Relaxed structures from a DFT study of these cases:
- an O vacancy with added 2 H near the interface of amorphous Al2O3 on amorphous SiO2
- an O vacancy near the interface of amorphous Al2O3 on amorphous SiO2

They can include metastable forms and reference structures, such as a clean host or a free molecule. Learned potentials proposed many of the starting structures, and made any amorphous part.

A periodic cell (Al52H2O147Si35, charge +1, net moment 1 μB), relaxed in r2SCAN:
236
Lattice="11 0 0 0 11 0 0 0 24.3453" pbc="T T T"
Al 2.42 8.259 0.089
Al 5.351 0.975 0.152
Al 2.505 2.907 0.224
O 2.912 6.264 0.276
Si 7.119 7.36 0.278
O 1.081 1.912 0.424
O 4.221 8.611 0.355
Si 8.912 5.093 0.479
O 4.075 2.142 0.582
Al 6.024 4.768 0.642
O 2.412 10.18 0.606
Al 0.946 0.15 0.715
Al 10.54 2.763 0.861
O 9.417 1.518 1.126
O 6.067 6.497 1.232
O 7.675 4.3 1.255
Al 9.848 7.69 1.268
O 8.092 8.245 1.279
Al 3.881 9.925 1.604
O 9.555 5.965 1.733
O 5.149 0.144 1.755
O 1.888 7.874 1.751
O 2.625 3.707 1.873
Al 2.418 6.192 2.029
O 5.444 4.076 2.148
Al 4.165 2.931 2.242
O 10.926 3.513 2.422
Al 8.494 1.223 2.509
O 0.656 10.795 2.461
O 10.523 8.5 2.61
Al 7.41 9.056 2.837
O 7.5 10.797 2.785
O 5.782 8.459 2.946
Al 1.286 9.12 2.864
Al 5.451 6.758 2.965
O 7.092 2.218 3.147
Al 7.117 4.058 3.075
Al 10.365 5.09 3.075
O 1.21 5.484 3.112
O 3.089 9.799 3.168
Al 5.936 0.801 3.275
O 3.725 6.356 3.303
Al 1.48 3.645 3.37
O 4.426 1.925 3.66
Al 0.326 0.786 3.854
O 9.649 1.367 3.86
O 1.648 1.926 3.948
O 8.759 4.181 3.917
O 6.406 5.604 3.98
O 8.385 8.392 4.115
O 10.096 6.289 4.32
Al 10.196 8.027 4.357
O 0.989 8.522 4.521
O 2.85 3.979 4.552
Al 3.881 10.18 4.674
O 5.541 10.808 4.726
Al 3.084 5.683 4.903
Al 3.167 2.19 4.981
Al 9.473 2.615 5.095
O 10.982 3.573 5.181
O 0.192 10.845 5.387
Al 9.216 5.304 5.457
O 2.971 0.415 5.583
O 3.579 8.72 5.606
Al 6.283 5.925 5.811
Al 7.908 8.238 5.838
O 6.105 7.744 5.998
Al 1.895 8.304 5.969
O 4.405 5.671 6.099
O 8.042 6.403 6.137
O 2.008 6.569 6.135
O 7.939 10.066 6.12
O 9.822 8.352 6.203
Al 6.444 10.982 6.285
O 8.804 3.763 6.359
Al 9.626 10.58 6.36
Al 1.534 0.067 6.526
O 9.573 1.421 6.544
O 6.257 4.256 6.584
O 6.683 1.592 6.738
O 3.564 2.73 6.748
O 10.523 5.637 6.828
Al 10.844 3.9 6.924
Al 4.73 8.38 6.901
Al 4.581 4.164 7.083
Al 7.398 3.065 7.159
O 1.582 9.482 7.319
O 5.503 9.909 7.319
O 1.506 4.183 7.516
O 1.186 1.409 7.593
Al 1.431 5.926 7.707
Al 9.782 7.036 7.726
Al 2.316 2.732 8.078
O 10 10.602 8.115
Al 10.461 1.36 8.266
O 10.228 3.144 8.441
O 3.689 8.36 8.363
O 8.574 8.214 8.478
O 0.415 7.139 8.59
H 3.305 6.992 8.72
O 7.511 3.434 8.93
O 4.514 3.993 8.87
O 8.887 5.818 8.852
O 2.904 6.046 8.871
Al 2.26 9.227 9.005
Al 5.816 9.768 9.039
Al 7.486 6.981 9.248
Al 8.886 9.773 9.214
O 7.344 10.617 9.268
Al 9.121 4.167 9.37
O 5.021 0.246 9.634
O 1.957 2.73 9.809
Al 6.043 3.875 9.796
H 0.834 5.091 9.811
O 6.052 8.18 9.777
O 2.365 10.79 9.864
O 10.826 1.104 10.136
Al 3.925 5.336 10.207
Al 0.555 6.798 10.415
Al 6.648 0.832 10.48
O 1.844 8.12 10.457
O 5.699 5.405 10.567
Al 1.561 1.245 10.706
O 9.453 10.019 10.82
O 8.272 1.406 10.919
O 5.918 2.566 11.011
O 9.79 4.168 10.981
Al 3.98 10.882 10.988
Al 1.274 4.022 11.065
O 7.685 6.921 11.066
O 10.192 7.511 11.129
Si 9.612 0.56 11.178
O 3.968 6.851 11.268
Al 5.841 7.164 11.322
O 3.121 4.242 11.485
Si 2.953 8.052 11.704
O 3.793 9.365 11.736
O 5.784 0.061 11.873
O 2.955 0.975 11.957
O 1.013 5.675 11.979
O 0.879 2.6 12.138
Si 8.943 7.258 12.073
O 7.538 4.083 12.31
Si 9.104 4.417 12.437
Si 6.334 3.084 12.559
O 10.163 0.81 12.679
O 5.954 7.869 12.909
O 9.208 5.92 12.96
Si 3.528 4.052 13.106
O 2.162 7.711 13.066
O 8.512 8.403 13.125
O 5.134 3.994 13.152
Si 10.765 2.176 13.312
Si 1.574 6.245 13.438
Si 6.015 0.34 13.454
O 6.702 1.828 13.501
O 9.78 3.424 13.492
Si 3.132 1.102 13.604
O 3.022 2.699 13.84
O 2.801 5.264 13.874
Si 7.057 8.544 13.858
O 4.54 0.511 14.087
O 6.839 10.157 14.125
O 2.018 0.223 14.347
O 0.476 6.346 14.584
O 0.166 1.846 14.831
O 7.082 7.848 15.309
Si 1.012 0.667 15.551
Si 10.922 6.512 16.102
O 0.164 10.433 16.105
O 9.722 5.465 16.405
O 10.371 8.013 16.359
O 1.856 1.289 16.755
Si 6.844 7.884 16.901
O 1.146 6.212 17.101
O 5.38 7.282 17.235
Si 10.669 9.355 17.215
O 7.017 9.453 17.382
O 8.137 1.199 17.611
O 1.656 3.699 17.637
O 7.784 6.769 17.601
Si 8.815 5.543 17.761
O 3.153 8.245 17.907
O 8.178 4.034 17.969
O 9.412 9.953 18.011
Si 1.858 2.177 18.092
Si 7.948 10.607 18.105
Si 1.839 5.214 18.155
O 3.407 5.626 18.172
Si 4.189 7.053 18.27
O 0.707 9.002 18.39
Si 7.997 2.534 18.599
O 3.285 1.981 18.832
O 9.757 6.073 18.976
Si 2.191 8.965 18.976
O 0.73 1.644 19.154
O 2.675 10.469 19.186
O 6.516 2.305 19.253
O 1.128 5.287 19.62
O 7.32 10.801 19.6
O 9.053 2.415 19.846
O 4.659 7.175 19.834
Si 3.333 0.749 19.889
O 4.838 0.406 20.23
Si 6.338 0.969 20.178
Si 10.69 5.728 20.256
O 2.317 8.118 20.36
Si 0.776 1.321 20.763
O 9.774 4.663 21.049
O 2.357 1.137 21.149
Si 3.641 7.488 21.066
O 10.913 0.042 21.22
Si 9.601 3.098 21.223
O 0.004 6.795 21.398
O 0.091 2.545 21.561
O 6.614 1.354 21.696
O 3.374 6.183 21.982
O 4.328 8.599 22.027
O 9.915 8.916 22.177
O 8.597 2.803 22.455
Si 10.094 10.474 22.518
Si 0.005 7.805 22.647
O 8.658 0.183 22.738
Si 7.724 1.493 22.845
O 1.519 8.258 22.986
O 2.509 4.03 23.3
Si 3.458 5.321 23.344
Si 5.066 9.095 23.343
O 5.131 10.67 23.412
O 6.481 8.303 23.52
O 4.988 4.86 23.651
O 7.982 6.141 23.947
O 10.879 10.536 23.908
O 10.459 7.274 24.084
O 6.88 1.716 24.212
O 10.021 4.137 24.254

A periodic cell (Al52H2O147Si35, charge +1, net moment 1 μB), relaxed in r2SCAN:
236
Lattice="11 0 0 0 11 0 0 0 24.3453" pbc="T T T"
Al 5.385 0.984 0.147
Al 2.44 8.329 0.052
Al 2.546 2.918 0.165
O 2.935 6.307 0.232
Si 7.143 7.383 0.244
O 1.108 1.947 0.395
Si 8.942 5.128 0.432
O 4.241 8.651 0.354
O 4.112 2.155 0.537
Al 6.057 4.791 0.606
O 2.433 10.234 0.585
Al 0.955 0.19 0.7
Al 10.568 2.795 0.846
O 9.467 1.54 1.151
O 7.706 4.32 1.188
O 6.11 6.516 1.214
Al 9.86 7.743 1.216
O 8.107 8.294 1.229
Al 3.893 9.961 1.598
O 9.578 6.022 1.674
O 1.904 7.933 1.708
O 5.166 0.174 1.753
O 2.69 3.729 1.803
Al 2.447 6.261 1.973
O 5.487 4.097 2.111
Al 4.218 2.941 2.196
O 10.966 3.543 2.408
O 0.658 10.832 2.444
Al 8.524 1.252 2.524
O 10.533 8.524 2.573
Al 7.425 9.077 2.802
Al 1.289 9.164 2.829
O 7.525 10.819 2.78
O 5.801 8.476 2.92
Al 7.168 4.086 3.03
Al 10.369 5.136 3.009
O 1.25 5.516 3.036
Al 5.485 6.774 2.951
O 7.122 2.249 3.136
Al 1.558 3.675 3.235
O 3.091 9.839 3.154
Al 5.96 0.833 3.268
O 3.747 6.398 3.253
O 4.451 1.971 3.646
Al 0.354 0.831 3.845
O 8.8 4.347 3.758
O 9.651 1.351 3.899
O 1.691 1.962 3.86
O 6.398 5.597 3.99
O 8.387 8.326 4.049
O 10.198 6.268 4.345
Al 10.21 8.006 4.3
O 2.835 4.025 4.51
O 0.985 8.561 4.476
Al 3.888 10.217 4.658
O 5.553 10.814 4.691
Al 3.068 5.731 4.829
Al 3.162 2.237 4.953
Al 9.504 2.361 5.324
O 10.979 3.305 5.373
Al 9.21 5.193 5.366
O 0.232 10.888 5.394
O 2.986 0.46 5.564
O 3.573 8.727 5.563
Al 6.279 5.904 5.811
Al 7.909 8.216 5.768
O 6.131 7.711 5.932
Al 1.879 8.345 5.918
O 4.357 5.73 6.067
O 8.108 6.373 6.146
O 1.963 6.6 6.069
O 9.833 8.387 6.131
O 7.95 10.023 6.074
O 8.602 3.639 6.172
Al 6.471 10.958 6.25
Al 9.681 10.386 6.389
Al 1.562 0.133 6.528
O 9.509 1.223 6.679
O 6.597 1.571 6.715
O 3.475 2.781 6.728
O 6.152 4.297 6.671
O 10.464 5.498 6.777
Al 4.751 8.364 6.816
Al 10.924 3.83 7.019
Al 7.28 3.05 7.137
Al 4.457 4.23 7.082
O 5.524 9.877 7.235
O 1.636 9.514 7.29
Al 1.436 5.966 7.639
Al 9.632 6.87 7.612
O 1.196 1.414 7.669
O 1.51 4.224 7.682
Al 2.35 2.754 8.21
O 10.035 10.43 8.153
Al 10.438 1.234 8.319
O 10.14 3.049 8.414
O 0.297 7.098 8.444
O 8.513 8.095 8.407
O 3.827 8.507 8.39
H 3.359 7.034 8.691
O 2.938 6.116 8.76
O 7.427 3.381 8.915
O 4.324 3.907 8.878
O 8.839 5.707 8.859
Al 2.34 9.342 8.952
Al 5.673 9.626 8.977
Al 8.793 9.663 9.155
O 7.242 10.487 9.2
Al 7.443 6.891 9.252
Al 9.061 4.052 9.393
O 4.932 0.093 9.645
Al 5.928 3.793 9.761
O 6.059 8.084 9.78
O 1.812 2.744 9.918
O 2.342 10.825 9.904
O 10.76 0.972 10.16
Al 3.812 5.314 10.201
Al 0.468 7 10.201
H 1.062 5.427 10.264
O 1.812 8.188 10.288
Al 6.574 0.691 10.422
O 5.605 5.344 10.507
Al 1.498 1.206 10.787
O 8.207 1.258 10.847
O 9.349 9.852 10.775
O 5.837 2.453 10.94
O 9.929 4.065 10.948
O 7.666 6.808 11.07
Al 3.945 10.81 11.071
Si 9.525 0.388 11.16
O 3.919 6.871 11.178
O 10.208 7.352 11.235
Al 1.134 3.9 11.296
Al 5.804 7.093 11.305
O 3.064 4.277 11.538
Si 2.822 7.985 11.63
O 3.574 9.332 11.878
O 5.721 10.968 11.869
O 2.991 0.994 11.985
O 7.581 3.951 12.026
Si 8.903 7.117 12.114
O 0.796 2.299 12.197
Si 6.356 3.01 12.443
Si 9.139 4.28 12.388
O 10.007 0.585 12.693
O 0.772 4.931 12.668
O 1.838 7.379 12.732
O 5.918 7.816 12.886
O 9.121 5.761 12.988
O 5.195 3.949 13.076
Si 3.582 4.099 13.131
O 8.483 8.281 13.143
Si 10.627 1.942 13.33
Si 6.008 0.309 13.434
O 6.747 1.772 13.402
O 9.609 3.174 13.434
Si 3.146 1.156 13.624
Si 1.53 6.003 13.573
Si 7.02 8.487 13.846
O 3.026 2.755 13.855
O 3.007 5.366 13.952
O 4.564 0.569 14.108
O 6.823 10.108 14.089
O 2.042 0.268 14.376
O 0.616 6.435 14.8
O 0.013 1.678 14.861
O 7.037 7.828 15.312
Si 1.012 0.633 15.583
Si 10.936 6.543 16.248
O 0.268 10.352 16.168
O 9.754 5.455 16.471
O 10.297 8.012 16.483
O 1.822 1.355 16.75
Si 6.843 7.887 16.909
O 5.373 7.303 17.244
O 1.112 6.297 17.313
Si 10.665 9.358 17.296
O 7.048 9.456 17.383
O 8.108 1.225 17.634
O 1.699 3.755 17.646
O 7.777 6.771 17.612
Si 8.806 5.546 17.796
O 3.157 8.295 17.919
O 8.147 4.049 17.991
Si 1.861 2.226 18.093
O 9.427 10.033 18.056
Si 7.94 10.631 18.125
Si 1.845 5.236 18.264
O 3.406 5.676 18.28
Si 4.193 7.104 18.296
O 0.681 8.998 18.485
Si 7.974 2.555 18.626
O 3.289 1.993 18.823
O 9.737 6.065 19.023
Si 2.187 8.985 19.003
O 0.73 1.711 19.159
O 2.65 10.495 19.222
O 6.497 2.325 19.285
O 7.292 10.813 19.613
O 1.104 5.198 19.714
O 4.709 7.264 19.842
Si 3.322 0.78 19.902
O 9.036 2.451 19.873
Si 6.322 0.986 20.204
O 4.821 0.43 20.264
Si 10.672 5.72 20.3
O 2.332 8.114 20.366
Si 0.775 1.384 20.765
O 9.726 4.704 21.121
Si 3.671 7.523 21.066
O 10.916 0.1 21.213
O 2.354 1.199 21.157
Si 9.585 3.13 21.251
O 0.025 6.82 21.393
O 0.086 2.598 21.572
O 6.615 1.374 21.718
O 3.415 6.2 21.95
O 4.313 8.643 22.04
O 9.941 8.954 22.136
O 8.601 2.813 22.492
Si 10.109 10.506 22.503
Si 0.035 7.852 22.616
O 8.664 0.189 22.735
Si 7.735 1.498 22.861
O 1.545 8.318 22.948
O 2.538 4.058 23.26
Si 3.484 5.348 23.315
Si 5.085 9.122 23.339
O 5.171 10.692 23.401
O 6.487 8.309 23.483
O 5.012 4.887 23.626
O 8.016 6.18 23.901
O 10.893 10.559 23.896
O 10.495 7.323 24.05
O 6.919 1.714 24.242
O 10.066 4.171 24.236

A periodic cell (Al52H2O147Si35), relaxed in r2SCAN:
236
Lattice="11 0 0 0 11 0 0 0 24.3453" pbc="T T T"
Al 2.449 8.332 0.081
Al 5.338 0.935 0.179
Al 2.539 2.913 0.17
O 2.911 6.238 0.192
Si 7.176 7.345 0.175
O 4.271 8.542 0.298
Si 8.974 5.094 0.414
O 1.136 1.911 0.459
Al 6.058 4.735 0.547
O 4.076 2.127 0.57
O 2.537 10.137 0.706
Al 1.085 0.137 0.765
Al 10.58 2.755 0.868
O 7.713 4.298 1.14
O 6.126 6.476 1.123
O 9.42 1.557 1.151
Al 9.872 7.711 1.23
O 8.11 8.264 1.186
O 9.603 5.984 1.664
O 1.881 7.84 1.705
O 5.154 0.128 1.77
O 2.659 3.772 1.798
Al 4.095 9.704 1.751
Al 2.416 6.147 1.922
O 5.478 4.061 2.053
Al 4.181 2.946 2.217
O 10.961 3.549 2.412
Al 8.503 1.244 2.535
O 0.7 10.772 2.483
O 10.536 8.497 2.585
O 5.678 8.531 2.664
Al 7.378 9.079 2.721
Al 5.431 6.773 2.821
O 7.507 10.809 2.76
Al 1.328 9.093 2.858
Al 7.148 4.076 2.979
O 7.097 2.239 3.127
Al 10.334 5.111 3.051
O 3.727 6.357 3.15
O 1.282 5.491 3.158
O 3.131 9.68 3.242
Al 5.921 0.826 3.272
Al 1.522 3.613 3.277
O 4.431 1.956 3.648
O 8.758 4.338 3.734
O 6.385 5.641 3.842
Al 0.344 0.754 3.884
O 9.655 1.326 3.893
O 1.668 1.9 3.866
O 8.314 8.306 3.97
O 10.115 6.273 4.334
Al 10.173 8.007 4.309
O 2.828 3.946 4.488
O 0.957 8.558 4.516
O 5.517 10.754 4.649
Al 2.896 5.702 4.701
Al 3.872 10.118 4.769
Al 3.139 2.178 4.97
Al 9.489 2.356 5.314
O 10.961 3.312 5.361
Al 9.079 5.229 5.363
O 0.216 10.851 5.443
O 2.962 0.414 5.606
Al 6.147 5.962 5.636
O 6.03 7.78 5.737
Al 7.815 8.223 5.685
O 3.538 8.682 5.747
O 4.272 5.696 5.842
O 1.805 6.525 5.962
Al 1.839 8.277 5.975
O 7.948 10.042 5.966
O 8.555 3.626 6.128
O 7.941 6.393 6.089
O 9.745 8.37 6.122
Al 6.476 10.963 6.178
Al 9.643 10.376 6.401
O 6.532 1.614 6.512
O 6.107 4.364 6.544
Al 1.543 0.066 6.596
O 9.478 1.219 6.664
O 3.436 2.78 6.755
O 10.268 5.513 6.757
Al 4.399 4.276 6.933
Al 7.182 3.078 7.043
Al 10.833 3.896 6.996
Al 4.784 8.303 6.981
O 5.627 9.861 7.192
O 1.597 9.446 7.373
Al 1.476 6.011 7.646
O 1.151 1.392 7.68
O 1.422 4.254 7.656
Al 9.56 6.892 7.663
H 5.276 6.914 7.88
Al 2.245 2.78 8.171
O 9.958 10.438 8.168
Al 10.383 1.252 8.306
O 10.079 3.071 8.393
O 2.881 6.47 8.486
O 0.21 7.03 8.477
O 8.439 8.111 8.473
O 3.987 8.931 8.614
O 4.413 4.304 8.73
O 7.328 3.341 8.826
O 8.683 5.73 8.853
Al 2.355 9.329 9.038
Al 5.593 9.856 8.955
O 7.207 10.718 9.139
Al 4.4 6.213 9.246
Al 8.667 9.73 9.171
Al 8.949 4.051 9.35
Al 7.48 6.926 9.499
O 4.928 0.376 9.669
Al 5.893 3.966 9.692
O 6.109 5.722 9.827
O 6.212 8.365 9.837
O 1.938 2.743 9.912
O 2.311 10.828 9.99
O 10.748 1.015 10.145
H 1.157 5.364 10.207
Al 0.525 6.916 10.22
Al 6.575 0.902 10.411
O 1.867 8.124 10.351
Al 1.491 1.242 10.798
O 9.206 9.966 10.801
O 8.214 1.44 10.851
O 9.685 4.192 10.914
O 5.832 2.736 11.001
O 4.223 6.901 10.993
Si 9.489 0.499 11.149
Al 3.952 10.883 11.062
Al 1.503 3.952 11.347
O 7.704 7.067 11.277
O 10.297 7.435 11.261
Al 5.908 7.655 11.431
Si 3.019 7.91 11.543
O 3.817 9.269 11.701
O 3.175 4.072 11.838
O 5.805 0.076 11.861
O 2.978 0.937 12.101
O 0.835 2.39 12.158
Si 9.04 7.253 12.229
O 7.495 4.207 12.257
Si 9.1 4.406 12.405
Si 6.312 3.192 12.556
O 0.833 5.065 12.566
O 10.02 0.692 12.668
O 2.224 7.32 12.794
O 9.229 5.872 13.052
O 6.025 8.156 13.057
Si 10.663 2.053 13.281
O 8.678 8.412 13.293
Si 6.1 0.397 13.432
O 6.737 1.893 13.42
O 9.649 3.281 13.41
Si 3.588 4.005 13.384
O 5.21 4.03 13.378
Si 1.61 6.013 13.591
Si 3.207 1.056 13.735
Si 7.224 8.711 13.971
O 4.644 0.437 14.133
O 3.125 2.617 14.121
O 7.07 10.335 14.137
O 2.905 5.225 14.218
O 2.104 0.17 14.505
O 0.604 6.555 14.726
O 0.111 1.751 14.793
O 7.186 8.001 15.409
Si 1 0.664 15.586
Si 10.936 6.6 16.186
O 0.144 10.44 16.156
O 9.746 5.519 16.446
O 10.294 8.058 16.485
O 1.747 1.354 16.817
Si 6.878 7.95 16.98
O 5.399 7.337 17.22
O 1.11 6.319 17.252
Si 10.652 9.406 17.294
O 7.024 9.503 17.515
O 8.142 1.256 17.701
O 1.663 3.779 17.665
O 7.789 6.806 17.675
Si 8.831 5.582 17.795
O 3.19 8.343 17.907
O 8.18 4.079 17.999
Si 1.826 2.256 18.129
O 9.426 10.03 18.124
Si 1.844 5.278 18.223
O 3.408 5.706 18.203
Si 7.958 10.669 18.207
Si 4.206 7.126 18.257
O 0.722 9.06 18.44
Si 8 2.6 18.669
O 3.265 2.029 18.843
O 9.768 6.069 19.028
Si 2.212 9.019 18.994
O 0.713 1.766 19.229
O 6.522 2.379 19.331
O 2.672 10.522 19.269
O 1.149 5.286 19.701
O 7.326 10.873 19.697
O 4.71 7.239 19.811
Si 3.325 0.825 19.929
O 9.05 2.515 19.925
O 4.832 0.499 20.28
Si 6.337 1.042 20.253
Si 10.711 5.768 20.307
O 2.34 8.115 20.338
Si 0.776 1.407 20.826
Si 3.675 7.509 21.037
O 2.365 1.242 21.192
O 9.809 4.739 21.164
O 10.954 0.094 21.256
Si 9.587 3.176 21.316
O 0.02 6.907 21.373
O 0.057 2.581 21.67
O 6.621 1.397 21.772
O 3.406 6.185 21.918
O 4.34 8.633 21.988
O 9.932 9 22.232
O 8.544 2.902 22.525
Si 0.049 7.887 22.642
Si 10.152 10.553 22.576
O 8.731 0.291 22.805
Si 7.73 1.551 22.923
O 1.566 8.345 22.96
O 2.548 4.005 23.218
Si 3.479 5.311 23.274
Si 5.102 9.078 23.308
O 6.518 8.273 23.415
O 5.202 10.646 23.408
O 5.013 4.85 23.566
O 8.082 6.156 23.856
O 10.983 10.594 23.942
O 10.534 7.312 24.065
O 10.112 4.137 24.24
O 6.861 1.723 24.277

A periodic cell (Al52H2O147Si35, charge +2), relaxed in r2SCAN:
236
Lattice="11 0 0 0 11 0 0 0 24.3453" pbc="T T T"
Al 2.381 8.404 0.033
Al 5.366 1.023 0.117
Al 2.505 2.918 0.14
O 2.887 6.351 0.206
Si 7.118 7.427 0.234
O 1.048 1.968 0.374
Si 8.91 5.176 0.416
O 4.179 8.732 0.354
O 4.086 2.181 0.513
Al 6.016 4.825 0.588
O 2.337 10.3 0.594
Al 0.834 0.231 0.738
Al 10.527 2.833 0.844
O 9.473 1.546 1.192
O 7.669 4.362 1.162
O 6.076 6.554 1.19
Al 9.849 7.78 1.189
O 8.088 8.325 1.228
Al 3.807 10.056 1.575
O 5.132 0.213 1.732
O 9.542 6.063 1.664
O 1.864 7.998 1.697
O 2.651 3.727 1.776
Al 2.398 6.324 1.93
O 5.452 4.132 2.099
Al 4.187 2.965 2.175
O 10.928 3.574 2.412
O 0.592 10.888 2.501
Al 8.508 1.272 2.554
O 10.503 8.549 2.567
Al 7.413 9.104 2.799
Al 1.244 9.221 2.83
O 7.492 10.847 2.777
Al 5.455 6.786 2.915
Al 7.142 4.113 2.996
Al 10.334 5.177 2.994
O 1.222 5.56 3.005
O 5.815 8.469 2.985
O 7.093 2.281 3.112
Al 5.93 0.872 3.241
Al 1.534 3.699 3.192
O 3.711 6.442 3.184
O 3.049 9.915 3.157
O 4.413 2.011 3.644
O 8.767 4.391 3.722
Al 0.311 0.898 3.908
O 1.657 2.01 3.894
O 9.584 1.36 3.977
O 6.373 5.625 3.98
O 8.378 8.399 4.079
O 10.156 6.297 4.339
Al 10.182 8.029 4.288
O 2.771 4.074 4.471
O 0.942 8.613 4.486
Al 3.848 10.331 4.648
Al 3.031 5.771 4.738
O 5.537 10.857 4.672
Al 3.142 2.346 4.984
Al 9.107 5.227 5.334
Al 9.402 2.372 5.406
O 10.905 3.246 5.472
O 0.23 10.94 5.473
O 2.992 0.565 5.623
O 3.54 8.838 5.577
Al 6.2 5.96 5.782
Al 7.861 8.254 5.774
O 4.359 5.742 5.889
Al 1.856 8.381 5.912
O 1.96 6.63 6.049
O 8.413 3.676 6.108
O 8.02 6.426 6.105
O 6.091 7.748 6.144
O 7.949 10.064 6.11
Al 6.48 0.064 6.205
O 9.821 8.379 6.177
Al 9.677 10.433 6.423
Al 1.581 0.179 6.587
O 6.513 1.703 6.608
O 10.298 5.485 6.73
O 9.448 1.244 6.768
O 3.445 2.986 6.764
Al 4.713 8.565 6.835
Al 10.899 3.907 7.049
Al 7.117 3.181 7.144
O 6.078 4.604 7.057
O 5.567 10.03 7.242
Al 4.301 4.537 7.266
O 1.676 9.529 7.331
Al 9.732 6.943 7.527
Al 1.714 5.989 7.683
O 1.234 1.442 7.77
O 1.435 4.268 7.783
O 10.089 10.455 8.184
Al 10.448 1.269 8.341
Al 2.378 2.821 8.253
O 3.339 5.858 8.419
O 0.404 7.004 8.416
O 10.143 3.081 8.455
O 8.694 8.088 8.513
O 3.989 8.725 8.49
O 8.742 5.663 8.868
O 7.417 3.263 8.953
O 4.32 3.71 9.039
Al 2.424 9.376 8.971
Al 5.671 9.613 8.97
Al 8.868 9.694 9.192
O 7.275 10.409 9.289
Al 8.998 4.014 9.389
Al 7.705 6.964 9.441
O 5.001 0.11 9.711
O 6.2 7.95 9.66
Al 5.941 3.67 9.817
O 1.848 2.798 10.046
Al 3.994 5.362 10.014
O 2.374 10.831 9.974
O 10.781 1.005 10.208
Al 0.533 6.983 10.178
O 1.903 8.134 10.233
H 1.188 5.427 10.253
O 5.789 5.361 10.321
Al 6.62 0.631 10.491
Al 1.521 1.184 10.844
O 9.431 9.844 10.816
O 8.24 1.238 10.897
O 9.931 4.059 10.977
O 5.876 2.428 11.086
H 3.225 3.335 11.108
O 4.009 6.803 11.117
Al 3.995 10.806 11.112
Si 9.566 0.38 11.212
Al 0.784 3.827 11.229
O 7.769 6.802 11.193
Al 5.889 7.068 11.271
O 10.29 7.314 11.252
O 3.454 4.185 11.545
Si 2.91 7.931 11.571
O 3.665 9.273 11.827
O 5.769 10.935 11.944
O 3.05 1.003 12.031
O 7.624 3.955 12.092
O 0.781 2.261 12.24
Si 9.026 7.125 12.21
Si 9.159 4.276 12.468
Si 6.451 2.962 12.559
O 0.948 4.872 12.591
O 1.925 7.336 12.678
O 10.008 0.553 12.759
O 5.989 7.826 12.834
O 9.253 5.75 13.053
O 8.565 8.273 13.224
O 5.354 3.918 13.282
Si 3.752 4.067 13.259
Si 10.644 1.895 13.404
Si 6.07 0.272 13.506
O 6.859 1.713 13.487
O 9.662 3.164 13.478
Si 1.625 5.97 13.532
Si 3.202 1.138 13.68
O 3.092 2.747 13.894
O 3.127 5.382 13.908
Si 7.06 8.45 13.869
O 4.623 0.569 14.165
O 6.868 10.06 14.151
O 2.074 0.26 14.39
O 0.684 6.351 14.746
O 0.047 1.653 14.923
O 7.013 7.738 15.299
Si 1.054 0.595 15.626
Si 0 6.476 16.21
O 0.307 10.301 16.157
O 9.809 5.397 16.42
O 10.37 7.951 16.418
O 1.883 1.308 16.776
Si 6.867 7.82 16.909
O 1.177 6.226 17.265
O 5.411 7.227 17.269
Si 10.7 9.287 17.27
O 7.075 9.394 17.356
O 8.168 1.157 17.605
O 7.833 6.707 17.564
O 1.71 3.699 17.674
Si 8.86 5.482 17.753
O 8.204 3.983 17.936
O 3.189 8.237 17.904
O 9.449 9.942 18.021
Si 1.888 2.175 18.131
Si 7.973 10.568 18.103
Si 1.881 5.189 18.271
O 3.443 5.62 18.294
Si 4.221 7.053 18.314
O 0.713 8.936 18.456
Si 8.02 2.495 18.59
O 3.313 1.966 18.865
O 9.789 6.014 18.973
Si 2.219 8.947 18.977
O 0.753 1.621 19.17
O 6.528 2.265 19.216
O 2.683 10.459 19.177
O 7.324 10.765 19.587
O 1.137 5.194 19.715
O 9.066 2.41 19.85
Si 3.35 0.721 19.909
O 4.723 7.246 19.858
O 4.856 0.367 20.241
Si 6.349 0.946 20.164
Si 10.692 5.697 20.283
O 2.338 8.098 20.349
Si 0.797 1.33 20.788
O 9.739 4.675 21.088
Si 3.669 7.518 21.067
O 2.375 1.108 21.169
Si 9.623 3.099 21.223
O 10.906 0.09 21.292
O 0.012 6.812 21.371
O 0.138 2.597 21.534
O 6.635 1.387 21.666
O 3.38 6.198 21.935
O 4.288 8.646 22.044
O 9.896 8.929 22.136
O 8.659 2.763 22.473
Si 10.059 10.472 22.544
Si 0.014 7.843 22.596
O 8.609 0.147 22.752
Si 7.728 1.492 22.833
O 1.511 8.359 22.917
O 2.485 4.079 23.256
Si 3.434 5.367 23.309
Si 5.043 9.168 23.336
O 5.118 10.741 23.367
O 6.451 8.373 23.501
O 4.961 4.905 23.622
O 7.992 6.232 23.882
O 10.501 7.308 24.041
O 10.79 10.494 23.973
O 6.902 1.744 24.202
O 10.024 4.202 24.231
